Relaxed surfaces of Ca3Hf2O7 (Cmc21)

Miller indices refer to the conventional cell with roughly a = 19.6 Å, b = 5.6 Å, c = 5.7 Å. A slab's termination, or an adsorbate's site, needn't be the most stable one. Unless it was free, the lattice is the bulk crystal's, which may come from another functional.

A (110) slab (12 Ca, 8 Hf and 28 O atoms), relaxed in r2SCAN:
48
Lattice="5.7534 0 0 0 10.2795 0 0 0 26.5459" pbc="T T F"
O 5.177 7.015 7.87
Ca 3.975 5.175 8.225
O 1.739 5.025 8.252
O 1.83 8.791 8.603
Hf 1.16 6.835 8.73
O 5.207 0.403 9.018
Ca 4.067 8.654 9.072
Hf 1.181 0.019 9.812
O 3.15 6.658 9.942
O 4.598 4.079 10.081
Ca 4.067 1.816 10.357
O 1.714 1.86 10.472
Ca 1.231 4.118 10.45
O 0.389 6.462 10.511
O 3.1 9.757 10.932
Hf 4.325 5.731 11.359
O 0.374 9.457 11.409
Ca 1.829 7.678 11.903
O 2.665 4.897 12.246
O 4.684 1.366 12.493
O 4.154 7.485 12.519
Hf 4.329 9.597 12.575
Ca 1.281 1.024 12.819
O 5.54 4.764 12.77
Ca 4.157 3.158 13.727
O 2.664 9.698 13.776
Hf 1.452 4.865 13.971
O 1.277 6.977 14.027
O 1.808 2.816 14.053
O 5.542 9.565 14.3
Ca 4.706 6.784 14.643
O 3.25 5.005 15.137
Hf 1.448 8.731 15.187
O 0.223 4.705 15.614
O 3.266 8 16.035
Ca 4.108 0.065 16.096
O 4.591 2.322 16.074
Ca 1.191 2.366 16.189
O 1.722 0.103 16.465
O 0.274 7.804 16.604
Hf 4.058 4.163 16.734
O 2.33 3.78 17.528
Ca 1.19 5.808 17.474
Hf 4.036 7.627 17.816
O 4.707 5.671 17.943
Ca 1.098 9.287 18.321
O 4.615 9.437 18.294
O 2.301 7.447 18.676

A (010) slab (24 Ca, 16 Hf and 56 O atoms), relaxed in r2SCAN:
96
Lattice="5.7534 0 0 0 19.7822 0 0 0 25.6348" pbc="T T F"
O 5.198 1.957 7.753
O 0.43 8.127 7.765
O 0.43 11.655 7.765
O 5.198 17.825 7.753
O 1.78 0 7.938
O 4.544 5.921 8.229
O 4.544 13.862 8.229
Ca 1.204 6.08 8.286
Ca 1.204 13.702 8.286
Ca 4.058 0 8.351
Hf 1.173 1.852 8.622
Ca 4.05 3.748 8.608
Ca 1.579 9.891 8.553
O 3.882 9.891 8.625
Ca 4.05 16.035 8.608
Hf 1.173 17.93 8.622
O 1.678 3.826 8.717
Hf 4.487 7.87 8.703
Hf 4.487 11.912 8.703
O 1.678 15.956 8.717
O 2.547 7.462 9.655
O 2.547 12.32 9.655
O 3.101 1.637 9.799
O 3.101 18.145 9.799
O 0.378 1.569 10.403
O 0.378 18.213 10.403
O 5.344 7.692 10.473
O 5.344 12.09 10.473
O 4.625 3.958 10.802
O 4.625 15.824 10.802
O 1.276 9.891 10.897
Ca 1.194 3.743 11.261
Ca 1.194 16.04 11.261
Ca 1.797 0 11.392
Hf 4.296 2.009 11.41
Hf 1.502 7.867 11.366
Hf 1.502 11.915 11.366
Hf 4.296 17.773 11.41
Ca 4.048 6.032 11.485
Ca 4.048 13.751 11.485
Ca 4.699 9.891 11.63
O 1.66 5.874 11.89
O 1.66 13.909 11.89
O 4.131 0 12.006
O 3.182 8.288 12.515
O 3.182 11.494 12.515
O 2.665 2.483 12.567
O 2.665 17.299 12.567
O 5.541 2.483 13.068
O 0.306 8.288 13.12
O 0.306 11.494 13.12
O 5.541 17.299 13.068
O 1.255 0 13.629
O 4.537 5.874 13.745
O 4.537 13.909 13.745
Ca 1.822 9.891 14.005
Ca 4.674 0 14.243
Hf 1.42 2.009 14.224
Ca 1.171 6.032 14.15
Ca 1.171 13.751 14.15
Hf 1.42 17.773 14.224
Hf 4.379 7.867 14.268
Hf 4.379 11.915 14.268
Ca 4.071 3.743 14.374
Ca 4.071 16.04 14.374
O 4.153 9.891 14.738
O 1.748 3.958 14.833
O 1.748 15.824 14.833
O 3.255 1.569 15.232
O 2.467 7.692 15.162
O 2.467 12.09 15.162
O 3.255 18.213 15.232
O 0.225 1.637 15.836
O 0.225 18.145 15.836
O 5.423 7.462 15.98
O 5.423 12.32 15.98
O 4.554 3.826 16.918
Hf 1.61 7.87 16.931
Hf 1.61 11.912 16.931
O 4.554 15.956 16.918
Hf 4.05 1.852 17.013
Ca 1.174 3.748 17.027
O 1.005 9.891 17.01
Ca 1.174 16.035 17.027
Hf 4.05 17.93 17.013
Ca 4.456 9.891 17.082
Ca 1.181 0 17.284
Ca 4.081 6.08 17.349
Ca 4.081 13.702 17.349
O 1.667 5.921 17.406
O 1.667 13.862 17.406
O 4.656 0 17.697
O 2.321 1.957 17.882
O 3.307 8.127 17.87
O 3.307 11.655 17.87
O 2.321 17.825 17.882

A (100) slab (18 Ca, 12 Hf and 42 O atoms), relaxed in r2SCAN with the first 28 atoms held:
72
Lattice="5.598 0 0 0 5.7534 0 0 0 42.7475" pbc="T T F"
O 1.938 1.68 15.455
O 3.659 4.556 15.455
O 4.737 1.68 17.401
O 0.861 4.556 17.401
Ca 1.353 1.12 17.562
Ca 4.245 3.996 17.562
O 2.508 2.597 18.964
O 3.09 5.474 18.964
Hf 4.193 1.43 19.372
Hf 1.405 4.306 19.372
O 0.295 0.298 19.8
O 5.303 3.175 19.8
O 3.62 1.221 21.374
Ca 1.342 1.728 21.374
O 1.978 4.097 21.374
Ca 4.256 4.604 21.374
O 0.295 0.298 22.947
O 5.303 3.175 22.947
Hf 4.193 1.43 23.376
Hf 1.405 4.306 23.376
O 2.508 2.597 23.783
O 3.09 5.474 23.783
Ca 1.353 1.12 25.185
Ca 4.245 3.996 25.185
O 4.737 1.68 25.346
O 0.861 4.556 25.346
O 1.938 1.68 27.292
O 3.659 4.556 27.292
O 1.929 1.731 7.534
O 3.669 4.608 7.534
Ca 4.045 1.093 7.713
Ca 1.553 3.97 7.713
O 5.261 2.557 9.066
O 0.337 5.433 9.066
Hf 1.377 1.423 9.459
Hf 4.221 4.3 9.459
O 3.13 0.347 9.871
O 2.468 3.223 9.871
O 0.825 1.222 11.48
Ca 4.144 1.732 11.483
O 4.773 4.098 11.48
Ca 1.454 4.609 11.483
O 3.094 0.298 13.052
O 2.504 3.175 13.052
Hf 1.394 1.431 13.483
Hf 4.204 4.307 13.483
O 5.308 2.598 13.891
O 0.29 5.475 13.891
Ca 4.152 1.12 15.295
Ca 1.446 3.997 15.295
Ca 4.152 1.12 27.453
Ca 1.446 3.997 27.453
O 5.308 2.598 28.857
O 0.29 5.475 28.857
Hf 1.394 1.431 29.264
Hf 4.204 4.307 29.264
O 3.094 0.298 29.696
O 2.504 3.175 29.696
O 0.825 1.222 31.267
Ca 4.144 1.732 31.265
O 4.773 4.098 31.267
Ca 1.454 4.609 31.265
O 3.13 0.347 32.876
O 2.468 3.223 32.876
Hf 1.377 1.423 33.288
Hf 4.221 4.3 33.288
O 5.261 2.557 33.682
O 0.337 5.433 33.682
Ca 4.045 1.093 35.034
Ca 1.553 3.97 35.034
O 1.929 1.731 35.213
O 3.669 4.608 35.213
